Relaxed structures: Pmmn RuB2(100) on P6422 TaSi2(0001)

2 cells of RuB2(100) on 2 of TaSi2(0001), with [010] along [11-20]; the film is strained by +2.6% and +2.2% in the plane and −1.2% along its normal. The learned potential PET-MAD placed the film on the substrate, for up to three pairs of terminations. DFT then relaxed up to 6 Å on each side of the interface, with the rest of the substrate held and the rest of the film rigid, and the same atoms of each slab alone.

The strained slab of Pmmn RuB2(100) alone (32 B and 16 Ru atoms), relaxed in r2SCAN+rVV10:
48
Lattice="4.7672 0 0 0 8.2571 0 0 0 23.04" pbc="T T F"
B 0.933 2.061 6.661
B 3.993 2.062 6.661
B 0.933 6.19 6.661
B 3.993 6.19 6.661
Ru 0.079 0.063 6.788
Ru 0.079 4.191 6.788
B 1.558 0.921 7.936
B 3.368 0.922 7.937
Ru 2.463 2.94 7.858
B 1.558 5.05 7.936
B 3.368 5.05 7.937
Ru 2.463 7.069 7.858
B 1.006 2.095 9.368
B 3.921 2.095 9.368
B 1.006 6.223 9.368
B 3.921 6.223 9.368
Ru 0.08 0.113 9.477
Ru 0.08 4.241 9.477
Ru 2.463 2.983 10.744
Ru 2.463 7.111 10.744
B 1.536 0.991 10.806
B 3.391 0.991 10.806
B 1.536 5.12 10.806
B 3.391 5.12 10.806
Ru 0.08 0.158 12.25
B 1.004 2.158 12.225
B 3.924 2.156 12.224
Ru 0.08 4.287 12.25
B 1.004 6.286 12.225
B 3.924 6.284 12.224
B 1.55 1.042 13.644
B 3.375 1.04 13.644
Ru 2.464 3.024 13.562
B 1.55 5.171 13.644
B 3.375 5.169 13.644
Ru 2.464 7.152 13.562
Ru 0.082 0.215 15.127
B 0.988 2.219 15.085
B 3.943 2.218 15.085
Ru 0.082 4.343 15.127
B 0.988 6.347 15.085
B 3.943 6.347 15.085
B 1.618 1.043 16.317
B 3.308 1.042 16.313
Ru 2.464 3.052 16.273
B 1.618 5.172 16.317
B 3.308 5.171 16.313
Ru 2.464 7.181 16.273
